Relaxed structures: P63/mmc MoSe2(0001) on P21/c Bi2O3(010)

8 cells of MoSe2(0001) on 2 of Bi2O3(010), with [1-100] along [100]; the film is strained by +3.9% and +2.2% in the plane and −1.4% along its normal. The learned potential PET-MAD placed the film on the substrate, for up to three pairs of terminations. DFT then relaxed up to 6 Å on each side of the interface, with the rest of the substrate held and the rest of the film rigid, and the same atoms of each slab alone.

The interface (40 Bi, 32 Mo, 60 O and 64 Se atoms), relaxed in r2SCAN+rVV10:
196
Lattice="5.8694 0 0 -0.1272 13.7384 0 0 0 60.48" pbc="T T F"
O 0.53 4.808 7.784
Bi 2.363 5.796 7.847
O 3.401 11.677 7.784
Bi 5.234 12.665 7.847
O 3.383 4.24 8.841
O 0.385 11.11 8.841
Bi 3.431 1.818 8.977
Bi 0.433 8.687 8.977
O 1.498 0.028 9.124
O 4.369 6.897 9.124
Bi 5.336 4.848 9.613
O 1.583 6.756 9.593
Bi 2.338 11.717 9.613
O 4.454 13.625 9.593
O 5.311 2.51 9.732
O 2.313 9.379 9.732
Bi 0.515 0.858 10.795
Bi 3.387 7.727 10.795
O 2.507 2.023 10.85
O 5.378 8.892 10.85
O 3.863 5.469 11.803
O 0.864 12.339 11.803
Bi 1.961 4.389 11.898
Bi 4.832 11.258 11.898
Bi 3.814 1.535 13.015
O 0.961 6.01 13
Bi 0.816 8.404 13.015
O 3.832 12.88 13
O 0.051 3.356 13.128
O 2.922 10.225 13.128
O 2.82 3.513 13.643
O 5.691 10.383 13.643
O 1.91 0.859 13.77
Bi 4.927 5.334 13.755
O 4.781 7.728 13.77
Bi 1.928 12.204 13.755
Bi 0.916 2.506 14.893
Bi 3.787 9.376 14.893
O 4.839 1.423 15.006
O 1.841 8.292 15.006
O 0.405 4.857 15.794
O 3.276 11.726 15.794
Bi 2.351 5.941 15.907
Bi 5.222 12.81 15.907
Bi 3.491 1.9 17.044
O 3.346 4.294 17.029
Bi 0.493 8.769 17.044
O 0.347 11.163 17.029
O 1.384 0.079 17.157
O 4.255 6.948 17.157
O 1.487 6.79 17.671
O 4.358 13.66 17.671
O 5.395 2.576 17.799
Bi 5.249 4.97 17.784
O 2.396 9.445 17.799
Bi 2.251 11.839 17.784
Bi 0.52 0.928 18.921
Bi 3.391 7.798 18.921
O 2.466 2.012 19.034
O 5.337 8.881 19.034
O 3.901 5.447 19.823
O 0.903 12.316 19.823
Bi 1.955 4.363 19.936
Bi 4.827 11.232 19.936
Bi 3.814 1.535 21.073
O 0.961 6.01 21.058
Bi 0.816 8.404 21.073
O 3.832 12.88 21.058
O 0.051 3.356 21.186
O 2.922 10.225 21.186
O 2.82 3.513 21.7
O 5.691 10.383 21.7
O 1.908 0.856 21.82
Bi 4.917 5.327 21.789
O 4.783 7.726 21.823
Bi 1.917 12.195 21.789
Bi 0.899 2.465 22.929
Bi 3.779 9.337 22.931
O 4.868 1.399 23.025
O 1.885 8.263 23.018
O 0.36 4.834 23.992
Bi 2.341 5.984 24.006
O 3.222 11.706 24.001
Bi 5.199 12.856 24.013
O 3.389 4.372 25.147
O 0.393 11.237 25.149
O 1.28 0.111 25.186
Bi 3.362 2.029 25.213
O 4.175 6.978 25.169
Bi 0.405 8.884 25.2
O 1.4 6.85 25.683
O 4.243 13.729 25.682
Bi 5.294 5.044 25.851
Bi 2.287 11.918 25.86
O 5.326 2.642 25.955
O 2.36 9.499 25.973
Bi 0.434 1.045 26.921
Bi 3.357 7.9 26.924
O 2.307 2.019 27.05
O 5.234 8.861 27.033
Se 4.385 2.228 30.002
Se 1.428 3.948 29.987
Se 4.344 5.674 29.994
Se 1.382 7.397 30.005
Se 4.31 9.128 30.032
Se 1.367 10.825 30.014
Se 4.293 12.539 30.023
Se 1.495 0.499 30.059
Mo 0.478 2.237 31.632
Mo 3.388 3.948 31.617
Mo 0.44 5.665 31.622
Mo 3.351 7.388 31.628
Mo 0.406 9.104 31.639
Mo 3.448 0.517 31.655
Mo 3.322 10.827 31.655
Mo 0.38 12.526 31.657
Se 1.434 3.958 33.247
Se 4.346 5.668 33.242
Se 1.471 0.525 33.27
Se 4.391 2.253 33.26
Se 1.393 7.38 33.254
Se 4.311 9.098 33.265
Se 1.364 10.813 33.276
Se 4.292 12.54 33.282
Se 3.433 0.508 36.462
Se 0.482 2.226 36.462
Se 3.401 3.943 36.462
Se 0.451 5.66 36.462
Se 3.369 7.378 36.462
Se 0.419 9.095 36.462
Se 3.338 10.812 36.462
Se 0.387 12.53 36.462
Mo 1.471 0.511 38.091
Mo 4.39 2.228 38.091
Mo 1.44 3.946 38.091
Mo 4.358 5.663 38.091
Mo 1.408 7.38 38.091
Mo 4.327 9.098 38.091
Mo 1.376 10.815 38.091
Mo 4.295 12.532 38.091
Se 3.432 0.508 39.719
Se 0.481 2.226 39.719
Se 3.4 3.943 39.719
Se 0.449 5.66 39.719
Se 3.368 7.378 39.719
Se 0.418 9.095 39.719
Se 3.336 10.812 39.719
Se 0.386 12.53 39.719
Se 1.468 0.512 42.933
Se 4.387 2.23 42.933
Se 1.436 3.947 42.933
Se 4.355 5.664 42.933
Se 1.405 7.381 42.933
Se 4.323 9.099 42.933
Se 1.373 10.816 42.933
Se 4.292 12.533 42.933
Mo 3.429 0.509 44.56
Mo 0.479 2.226 44.56
Mo 3.398 3.944 44.56
Mo 0.447 5.661 44.56
Mo 3.366 7.378 44.56
Mo 0.415 9.096 44.56
Mo 3.334 10.813 44.56
Mo 0.384 12.53 44.56
Se 1.469 0.511 46.189
Se 4.388 2.228 46.189
Se 1.437 3.945 46.189
Se 4.356 5.662 46.189
Se 1.405 7.38 46.189
Se 4.324 9.097 46.189
Se 1.373 10.814 46.189
Se 4.292 12.532 46.189
Se 3.446 0.503 49.42
Se 0.496 2.221 49.42
Se 3.415 3.938 49.42
Se 0.464 5.655 49.42
Se 3.383 7.372 49.42
Se 0.432 9.09 49.42
Se 3.351 10.807 49.42
Se 0.4 12.524 49.42
Mo 1.485 0.508 51.038
Mo 4.404 2.225 51.038
Mo 1.453 3.942 51.038
Mo 4.372 5.66 51.038
Mo 1.422 7.377 51.038
Mo 4.34 9.094 51.038
Mo 1.39 10.812 51.038
Mo 4.309 12.529 51.038
Se 3.448 0.505 52.661
Se 0.497 2.222 52.661
Se 3.416 3.939 52.661
Se 0.465 5.657 52.661
Se 3.384 7.374 52.661
Se 0.433 9.091 52.661
Se 3.352 10.809 52.661
Se 0.402 12.526 52.661

The strained slab of P63/mmc MoSe2(0001) alone (32 Mo and 64 Se atoms), relaxed in r2SCAN+rVV10:
96
Lattice="5.8694 0 0 -0.1272 13.7384 0 0 0 35.84" pbc="T T F"
Se 1.429 0.515 6.59
Se 4.348 2.232 6.591
Se 1.397 3.95 6.591
Se 4.316 5.667 6.591
Se 1.365 7.385 6.591
Se 4.284 9.102 6.59
Se 1.333 10.819 6.59
Se 4.252 12.536 6.59
Mo 3.39 0.512 8.212
Mo 0.439 2.23 8.212
Mo 3.358 3.947 8.212
Mo 0.407 5.664 8.212
Mo 3.326 7.382 8.212
Mo 0.375 9.099 8.212
Mo 3.294 10.816 8.212
Mo 0.344 12.533 8.212
Se 1.429 0.515 9.836
Se 4.348 2.232 9.836
Se 1.397 3.95 9.836
Se 4.316 5.667 9.836
Se 1.365 7.384 9.836
Se 4.284 9.102 9.836
Se 1.333 10.819 9.836
Se 4.252 12.536 9.836
Se 3.409 0.497 13.053
Se 0.458 2.215 13.053
Se 3.377 3.932 13.053
Se 0.426 5.649 13.053
Se 3.345 7.367 13.053
Se 0.395 9.084 13.053
Se 3.313 10.801 13.053
Se 0.363 12.518 13.053
Mo 1.447 0.5 14.682
Mo 4.366 2.217 14.682
Mo 1.415 3.935 14.682
Mo 4.334 5.652 14.682
Mo 1.384 7.369 14.682
Mo 4.302 9.087 14.682
Mo 1.352 10.804 14.682
Mo 4.271 12.521 14.682
Se 3.408 0.497 16.311
Se 0.457 2.215 16.311
Se 3.376 3.932 16.311
Se 0.425 5.649 16.311
Se 3.344 7.367 16.311
Se 0.393 9.084 16.311
Se 3.312 10.801 16.311
Se 0.362 12.518 16.311
Se 1.444 0.501 19.524
Se 4.363 2.219 19.524
Se 1.412 3.936 19.524
Se 4.331 5.653 19.524
Se 1.38 7.37 19.524
Se 4.299 9.088 19.524
Se 1.349 10.805 19.524
Se 4.267 12.522 19.524
Mo 3.405 0.498 21.151
Mo 0.455 2.215 21.151
Mo 3.374 3.933 21.151
Mo 0.423 5.65 21.151
Mo 3.342 7.367 21.151
Mo 0.391 9.085 21.151
Mo 3.31 10.802 21.151
Mo 0.359 12.519 21.151
Se 1.445 0.5 22.78
Se 4.363 2.217 22.78
Se 1.413 3.934 22.78
Se 4.332 5.652 22.78
Se 1.381 7.369 22.78
Se 4.3 9.086 22.78
Se 1.349 10.803 22.78
Se 4.268 12.521 22.78
Se 3.422 0.492 26.011
Se 0.472 2.209 26.011
Se 3.39 3.927 26.011
Se 0.44 5.644 26.011
Se 3.359 7.361 26.011
Se 0.408 9.079 26.011
Se 3.327 10.796 26.011
Se 0.376 12.513 26.011
Mo 1.461 0.497 27.629
Mo 4.38 2.214 27.629
Mo 1.429 3.932 27.629
Mo 4.348 5.649 27.629
Mo 1.397 7.366 27.629
Mo 4.316 9.083 27.629
Mo 1.366 10.801 27.629
Mo 4.284 12.518 27.629
Se 3.423 0.494 29.252
Se 0.473 2.211 29.252
Se 3.392 3.928 29.252
Se 0.441 5.646 29.252
Se 3.36 7.363 29.252
Se 0.409 9.08 29.252
Se 3.328 10.798 29.252
Se 0.378 12.515 29.252
